Relaxed structures: amorphous Si52Al48 oxynitride with 40% N

A learned potential made each cell by melting and quenching, and DFT then relaxed it at 0 K.

A cell of the glass, with its volume free (Al19N23O36Si21), relaxed in r2SCAN+rVV10:
99
Lattice="10.3941 0 0 0 10.3941 0 0 0 10.3941" pbc="T T T"
O 0.804 6.458 0.02
Si 0.611 4.922 0.238
O 10.156 2.029 0.439
Al 3.18 3.6 0.397
Al 6.341 1.703 0.53
O 3.685 0.081 0.608
N 7.599 3.061 0.744
Al 0.279 7.959 0.734
O 8.907 8.211 0.724
O 7.653 0.181 0.897
O 3.446 5.186 1.121
O 6.036 5.076 1.19
O 1.44 9.201 1.407
O 2.385 2.557 1.652
O 0.699 4.407 1.785
Si 7.483 4.394 1.795
Al 0.583 2.501 1.859
Si 4.225 0.158 2.153
N 5.68 1.072 2.152
Si 4.646 5.045 2.163
N 8.563 5.546 2.277
Al 8.549 7.387 2.548
Al 7.146 10.274 2.54
N 0.066 7.374 2.629
N 7.062 8.449 2.666
O 4.533 9.013 2.667
N 4.504 3.552 2.949
Al 10.35 5.588 2.9
O 4.932 6.371 3.123
Si 3.09 2.632 3.225
Al 1.037 8.825 3.17
O 10.331 2.12 3.349
Si 5.602 7.939 3.269
N 3.306 0.915 3.429
O 7.165 3.806 3.351
Al 5.939 2.45 3.456
O 7.757 0.886 3.798
O 0.009 9.702 4.313
O 2.157 3.245 4.353
O 10.052 4.691 4.396
Al 8.266 4.93 4.415
N 2.48 8.8 4.362
O 8.166 6.775 4.517
Al 0.447 3.078 4.676
O 2.708 6.097 4.791
Si 3.057 10.345 4.836
N 5.697 7.662 5.031
N 5.979 2.029 5.218
Al 4.454 6.129 5.153
Si 7.184 0.706 5.303
Si 2.322 7.517 5.502
O 7.361 9.439 5.485
O 5.341 4.734 5.56
Si 7.429 7.785 5.61
O 4.512 10.08 5.579
Si 0.642 9.593 5.8
N 1.945 0.471 6.038
Si 6.151 3.471 6.125
Si 4.91 8.662 6.225
O 10.212 2.695 6.256
N 7.867 4.095 6.25
N 0.938 7.944 6.355
N 3.719 7.51 6.604
N 7.892 1.234 6.713
Si 8.759 2.693 6.894
O 10.011 10.034 6.961
N 7.768 7.133 7.115
O 2.098 3.112 7.333
Si 2.14 1.479 7.434
Al 8.436 5.49 7.578
O 5.741 8.869 7.594
O 5.662 3.215 7.672
O 10.284 5.532 7.763
Al 1.463 4.566 8.001
O 3.689 1.271 8.056
Al 0.721 7.238 8.052
O 2.243 6.19 8.189
Si 3.663 7.089 8.345
Si 7.753 0.961 8.368
Al 6.567 7.122 8.517
Si 10.364 10.047 8.536
O 1.15 0.859 8.626
Si 4.94 2.121 8.639
N 8.575 2.486 8.612
N 4.982 6.173 8.768
O 7.37 5.438 9.034
N 6.115 0.887 9.136
N 8.722 10.135 9.067
N 3.6 8.541 9.241
Al 5.171 9.495 9.188
N 0.692 8.708 9.299
Al 5.78 4.776 9.615
O 1.748 4.077 9.767
O 6.627 8.51 9.845
N 4.792 3.086 10.044
O 9.601 4.447 10.046
Si 9.002 2.942 10.172
Si 8 9.295 10.341
Al 2.383 9.385 10.262
